Relaxed structures: Sr2TlSbO6

In Sr2TlSbO6, one Tl atom in 4 was replaced by Al, Ge or Pb. All runs used one cell of 40 atoms, in which the atoms and the lattice relaxed.

Sr2TlSbO6 (R-3), relaxed in r2SCAN (our DFT code):
{"group": "R-3", "cell": {"a": 5.896, "c": 13.992}, "sites": [["O", "18f", 0.027, 0.5918, 0.2479], ["Sb", "3b", 0, 0, 0.5], ["Sr", "6c", 0, 0, 0.2545], ["Tl", "3a", 0, 0, 0]]}

Sr2TlSbO6 (R-3), relaxed in PBEsol (our DFT code):
{"group": "R-3", "cell": {"a": 5.9, "c": 13.933}, "sites": [["O", "18f", 0.0279, 0.5973, 0.2489], ["Sb", "3b", 0, 0, 0.5], ["Sr", "6c", 0, 0, 0.2561], ["Tl", "3a", 0, 0, 0]]}

Sr2TlSbO6 (R-3), relaxed in GAM (VASP):
{"group": "R-3", "cell": {"a": 5.985, "c": 14.213}, "sites": [["O", "18f", 0.0315, 0.5985, 0.2475], ["Sb", "3b", 0, 0, 0.5], ["Sr", "6c", 0, 0, 0.256], ["Tl", "3a", 0, 0, 0]]}

Sr2TlSbO6 (R-3), relaxed in r2SCAN+rVV10 (our DFT code):
{"group": "R-3", "cell": {"a": 5.879, "c": 13.926}, "sites": [["O", "18f", 0.0265, 0.5916, 0.248], ["Sb", "3b", 0, 0, 0.5], ["Sr", "6c", 0, 0, 0.254], ["Tl", "3a", 0, 0, 0]]}

Sr2TlSbO6 (R-3), relaxed in HSE06 (our DFT code):
{"group": "R-3", "cell": {"a": 5.87, "c": 13.998}, "sites": [["O", "18f", 0.0263, 0.5904, 0.2477], ["Sb", "3b", 0, 0, 0.5], ["Sr", "6c", 0, 0, 0.2548], ["Tl", "3a", 0, 0, 0]]}

Al substituting for Tl in Sr2TlSbO6 (R-3), 1 in 4, relaxed in r2SCAN (our DFT code):
{"group": "R-3", "cell": {"a": 11.529, "c": 13.991}, "sites": [["Al", "3a", 0, 0, 0], ["O", "18f", 0.0071, 0.7206, 0.2258], ["O", "18f", 0.0278, 0.8755, 0.4168], ["O", "18f", 0.0295, 0.797, 0.7374], ["O", "18f", 0.0774, 0.1645, 0.9188], ["Sb", "3b", 0, 0, 0.5], ["Sb", "9d", 0, 0.5, 0.5], ["Sr", "6c", 0, 0, 0.2548], ["Sr", "18f", 0.0175, 0.5082, 0.7478], ["Tl", "9e", 0, 0.5, 0]]}

Al substituting for Tl in Sr2TlSbO6 (R-3), 1 in 4, relaxed in PBEsol (our DFT code):
{"group": "R-3", "cell": {"a": 11.515, "c": 13.974}, "sites": [["Al", "3a", 0, 0, 0], ["O", "18f", 0.0091, 0.7189, 0.224], ["O", "18f", 0.025, 0.8733, 0.4157], ["O", "18f", 0.031, 0.8001, 0.7357], ["O", "18f", 0.0771, 0.1644, 0.9193], ["Sb", "3b", 0, 0, 0.5], ["Sb", "9d", 0, 0.5, 0.5], ["Sr", "6c", 0, 0, 0.2566], ["Sr", "18f", 0.0189, 0.5089, 0.7474], ["Tl", "9e", 0, 0.5, 0]]}

Al substituting for Tl in Sr2TlSbO6 (R-3), 1 in 4, relaxed in GAM (VASP):
{"group": "R-3", "cell": {"a": 11.683, "c": 14.21}, "sites": [["Al", "3a", 0, 0, 0], ["O", "18f", 0.0064, 0.7189, 0.2238], ["O", "18f", 0.0254, 0.8751, 0.4171], ["O", "18f", 0.0319, 0.7998, 0.7379], ["O", "18f", 0.0774, 0.1654, 0.9191], ["Sb", "3b", 0, 0, 0.5], ["Sb", "9d", 0, 0.5, 0.5], ["Sr", "6c", 0, 0, 0.2553], ["Sr", "18f", 0.0184, 0.5084, 0.7474], ["Tl", "9e", 0, 0.5, 0]]}

Al substituting for Tl in Sr2TlSbO6 (R-3), 1 in 4, relaxed in r2SCAN+rVV10 (our DFT code):
{"group": "R-3", "cell": {"a": 11.496, "c": 13.934}, "sites": [["Al", "3a", 0, 0, 0], ["O", "18f", 0.0072, 0.7204, 0.2259], ["O", "18f", 0.0277, 0.8752, 0.4168], ["O", "18f", 0.0295, 0.7971, 0.7371], ["O", "18f", 0.0772, 0.1643, 0.9187], ["Sb", "3b", 0, 0, 0.5], ["Sb", "9d", 0, 0.5, 0.5], ["Sr", "6c", 0, 0, 0.2544], ["Sr", "18f", 0.0174, 0.5083, 0.7479], ["Tl", "9e", 0, 0.5, 0]]}

Al substituting for Tl in Sr2TlSbO6 (R-3), 1 in 4, relaxed in HSE06 (our DFT code):
{"group": "R-3", "cell": {"a": 11.492, "c": 13.978}, "sites": [["Al", "3a", 0, 0, 0], ["O", "18f", 0.0071, 0.7215, 0.226], ["O", "18f", 0.0284, 0.8759, 0.4169], ["O", "18f", 0.0288, 0.7962, 0.7379], ["O", "18f", 0.0779, 0.1653, 0.9188], ["Sb", "3b", 0, 0, 0.5], ["Sb", "9d", 0, 0.5, 0.5], ["Sr", "6c", 0, 0, 0.2554], ["Sr", "18f", 0.0172, 0.5077, 0.7478], ["Tl", "9e", 0, 0.5, 0]]}

Ge substituting for Tl in Sr2TlSbO6 (R-3), 1 in 4, relaxed in r2SCAN (our DFT code):
{"group": "R-3", "cell": {"a": 11.599, "c": 14.087}, "sites": [["Ge", "3a", 0, 0, 0], ["O", "18f", 0.0057, 0.7192, 0.2254], ["O", "18f", 0.0287, 0.8764, 0.4172], ["O", "18f", 0.0304, 0.7981, 0.7381], ["O", "18f", 0.0734, 0.1615, 0.9206], ["Sb", "3b", 0, 0, 0.5], ["Sb", "9d", 0, 0.5, 0.5], ["Sr", "6c", 0, 0, 0.259], ["Sr", "18f", 0.0138, 0.5061, 0.749], ["Tl", "9e", 0, 0.5, 0]]}

Ge substituting for Tl in Sr2TlSbO6 (R-3), 1 in 4, relaxed in PBEsol (our DFT code):
{"group": "R-3", "cell": {"a": 11.582, "c": 14.072}, "sites": [["Ge", "3a", 0, 0, 0], ["O", "18f", 0.0076, 0.7175, 0.2241], ["O", "18f", 0.0263, 0.8744, 0.4162], ["O", "18f", 0.0313, 0.8009, 0.7366], ["O", "18f", 0.0726, 0.1622, 0.921], ["Sb", "3b", 0, 0, 0.5], ["Sb", "9d", 0, 0.5, 0.5], ["Sr", "6c", 0, 0, 0.2612], ["Sr", "18f", 0.0149, 0.5066, 0.7486], ["Tl", "9e", 0, 0.5, 0]]}

Ge substituting for Tl in Sr2TlSbO6 (R-3), 1 in 4, relaxed in GAM (VASP):
{"group": "R-3", "cell": {"a": 11.769, "c": 14.311}, "sites": [["Ge", "3a", 0, 0, 0], ["O", "18f", 0.0038, 0.716, 0.2242], ["O", "18f", 0.0269, 0.8765, 0.4177], ["O", "18f", 0.0326, 0.8015, 0.7392], ["O", "18f", 0.0705, 0.1631, 0.9206], ["Sb", "3b", 0, 0, 0.5], ["Sb", "9d", 0, 0.5, 0.5], ["Sr", "6c", 0, 0, 0.2594], ["Sr", "18f", 0.0138, 0.5063, 0.7485], ["Tl", "9e", 0, 0.5, 0]]}

Ge substituting for Tl in Sr2TlSbO6 (R-3), 1 in 4, relaxed in r2SCAN+rVV10 (our DFT code):
{"group": "R-3", "cell": {"a": 11.565, "c": 14.027}, "sites": [["Ge", "3a", 0, 0, 0], ["O", "18f", 0.0058, 0.719, 0.2256], ["O", "18f", 0.0287, 0.8761, 0.4172], ["O", "18f", 0.0304, 0.7982, 0.7378], ["O", "18f", 0.0733, 0.1614, 0.9204], ["Sb", "3b", 0, 0, 0.5], ["Sb", "9d", 0, 0.5, 0.5], ["Sr", "6c", 0, 0, 0.2584], ["Sr", "18f", 0.0137, 0.5061, 0.7492], ["Tl", "9e", 0, 0.5, 0]]}

Ge substituting for Tl in Sr2TlSbO6 (R-3), 1 in 4, relaxed in HSE06 (our DFT code):
{"group": "R-3", "cell": {"a": 11.561, "c": 14.086}, "sites": [["Ge", "3a", 0, 0, 0], ["O", "18f", 0.0058, 0.7202, 0.2254], ["O", "18f", 0.0299, 0.8771, 0.4171], ["O", "18f", 0.0301, 0.7974, 0.7386], ["O", "18f", 0.0743, 0.1619, 0.9209], ["Sb", "3b", 0, 0, 0.5], ["Sb", "9d", 0, 0.5, 0.5], ["Sr", "6c", 0, 0, 0.26], ["Sr", "18f", 0.0135, 0.5057, 0.749], ["Tl", "9e", 0, 0.5, 0]]}

Pb substituting for Tl in Sr2TlSbO6 (R-3), 1 in 4, relaxed in r2SCAN (our DFT code):
{"group": "R-3", "cell": {"a": 11.82, "c": 14.06}, "sites": [["O", "18f", 0.0136, 0.2962, 0.7525], ["O", "18f", 0.0147, 0.7961, 0.7511], ["O", "18f", 0.0386, 0.8853, 0.4191], ["O", "18f", 0.0499, 0.1784, 0.9139], ["Pb", "3a", 0, 0, 0], ["Sb", "3b", 0, 0, 0.5], ["Sb", "9d", 0, 0.5, 0.5], ["Sr", "6c", 0, 0, 0.2568], ["Sr", "18f", 0.0027, 0.5013, 0.2541], ["Tl", "9e", 0, 0.5, 0]]}

Pb substituting for Tl in Sr2TlSbO6 (R-3), 1 in 4, relaxed in PBEsol (our DFT code):
{"group": "R-3", "cell": {"a": 11.822, "c": 14.005}, "sites": [["O", "18f", 0.0136, 0.2992, 0.7523], ["O", "18f", 0.0165, 0.7992, 0.7489], ["O", "18f", 0.0363, 0.8832, 0.4182], ["O", "18f", 0.0475, 0.1776, 0.9144], ["Pb", "3a", 0, 0, 0], ["Sb", "3b", 0, 0, 0.5], ["Sb", "9d", 0, 0.5, 0.5], ["Sr", "6c", 0, 0, 0.2581], ["Sr", "18f", 0.0029, 0.501, 0.2557], ["Tl", "9e", 0, 0.5, 0]]}

Pb substituting for Tl in Sr2TlSbO6 (R-3), 1 in 4, relaxed in GAM (VASP):
{"group": "R-3", "cell": {"a": 11.999, "c": 14.274}, "sites": [["O", "18f", 0.0169, 0.3005, 0.7521], ["O", "18f", 0.017, 0.7994, 0.7513], ["O", "18f", 0.0358, 0.8846, 0.4196], ["O", "18f", 0.0482, 0.1807, 0.9128], ["Pb", "3a", 0, 0, 0], ["Sb", "3b", 0, 0, 0.5], ["Sb", "9d", 0, 0.5, 0.5], ["Sr", "6c", 0, 0, 0.2574], ["Sr", "18f", 0.0032, 0.5015, 0.2561], ["Tl", "9e", 0, 0.5, 0]]}

Pb substituting for Tl in Sr2TlSbO6 (R-3), 1 in 4, relaxed in r2SCAN+rVV10 (our DFT code):
{"group": "R-3", "cell": {"a": 11.786, "c": 13.992}, "sites": [["O", "18f", 0.0134, 0.2963, 0.7524], ["O", "18f", 0.0144, 0.796, 0.7511], ["O", "18f", 0.0388, 0.8852, 0.4191], ["O", "18f", 0.0496, 0.178, 0.9139], ["Pb", "3a", 0, 0, 0], ["Sb", "3b", 0, 0, 0.5], ["Sb", "9d", 0, 0.5, 0.5], ["Sr", "6c", 0, 0, 0.2562], ["Sr", "18f", 0.0027, 0.5013, 0.2535], ["Tl", "9e", 0, 0.5, 0]]}

Pb substituting for Tl in Sr2TlSbO6 (R-3), 1 in 4, relaxed in HSE06 (our DFT code):
{"group": "R-3", "cell": {"a": 11.77, "c": 14.071}, "sites": [["O", "18f", 0.0125, 0.2951, 0.7533], ["O", "18f", 0.0146, 0.7955, 0.751], ["O", "18f", 0.0388, 0.8854, 0.4192], ["O", "18f", 0.0511, 0.1779, 0.9143], ["Pb", "3a", 0, 0, 0], ["Sb", "3b", 0, 0, 0.5], ["Sb", "9d", 0, 0.5, 0.5], ["Sr", "6c", 0, 0, 0.2577], ["Sr", "18f", 0.0024, 0.5011, 0.2541], ["Tl", "9e", 0, 0.5, 0]]}
